Trigonal TiTaGaC from first principles

This crystal was built from HfTaGaC (P-3m1; itself a constructed crystal) by replacing Hf by Ti.

The geometry is from r2SCAN (VASP, 520 eV cutoff) under symmetry constraints. Single-point runs followed with RPA@r2SCAN (VASP). Values from the machine-learned potential PET-MAD-S 1.6 follow a separate relaxation.

Computing times, on virtual CPUs of a shared AMD EPYC server
Method | k-points | One run
r2SCAN (VASP) | 13×13×3 | not given
RPA@r2SCAN (VASP) | n/a | not given
PET-MAD-S 1.6 | n/a | under 1 s on 1 CPU
PBEsol+DMFT (w2dynamics) | 14×14×4 | 8 min on 8 CPUs
One run is the wall time to compute the 8-atom cell from scratch, at fixed geometry with those k-points, plus any analysis of its bands, orbitals and charges, which differs between methods. The RPA's time for a cell covers about twenty starts of its program, on the primitive cell and several k-meshes, which count as one run. DMFT's k-points and times are for primitive cells, which can have fewer atoms, and one run covers its bands and all the iterations of its loop.

The formation energy's elemental references include diamond-cubic C. The RPA's numerical error is about 5 meV per atom in a crystal with a clear gap and 15 in one without, or at times three times that, so it doesn't resolve smaller differences. Optical values are for the mean permittivity over polarisations, from direct transitions, broadened by 0.1 eV or more, and lack excitons, local fields and phonons. They have a k-mesh of their own (20×20×4), which can leave them a few per cent off. Free electrons have Gaussian fillings of 0.2 eV here, and an assumed damping of 0.1 eV. In tests on known metals, the reflectance of orange or red light was typically 5 points off, but up to 30 in coloured ones such as copper and gold. In tests on known crystals, the index and extinction at 193 nm were typically 0.1 off, and at times 0.6. The density of states is a broadened average over interpolated bands, and can be 20% or more from the value at the Fermi level itself.

The crystal is trigonal (P-3m1). Its primitive cell in fractional coordinates:
a, b, c = 3.089, 3.089, 13.484 Å; α, β, γ = 90°, 90°, 120°
C 0 0 0
C 0 0 0.5
Ga 0.3333 0.6667 0.7557
Ga 0.6667 0.3333 0.2443
Ti 0.3333 0.6667 0.0847
Ti 0.6667 0.3333 0.9153
Ta 0.3333 0.6667 0.408
Ta 0.6667 0.3333 0.592

Property | Method and value
Formation energy (eV/atom) | r2SCAN gives −0.753, RPA@r2SCAN gives −0.713, PET-MAD-S 1.6 gives −0.758
Volume per atom (Å³) | r2SCAN gives 13.93, PET-MAD-S 1.6 gives 13.87
Reflectance at 589 nm (%) | r2SCAN gives 47.5
Refractive index at 589 nm | r2SCAN gives 3.42
Extinction coefficient at 193 nm | r2SCAN gives 2.46
Bulk modulus (GPa) | PET-MAD-S 1.6 gives 158
Density of states at E_F (states/eV per atom) | r2SCAN gives 0.28

It has no band gap in r2SCAN, and the states at the Fermi level are mainly Ta d and Ti d. Dynamical mean-field theory (PBEsol+DMFT in w2dynamics; U = 3.7 eV and J = 0.57 eV on Ti d) describes the paramagnet at 600 K. Such results depend on U and J. The paramagnet is a Fermi liquid. It has a mass enhancement of 1.0 and no large unscreened d moment.

At 0 K, PET-MAD-S 1.6 finds no imaginary vibration in a supercell of 32 atoms.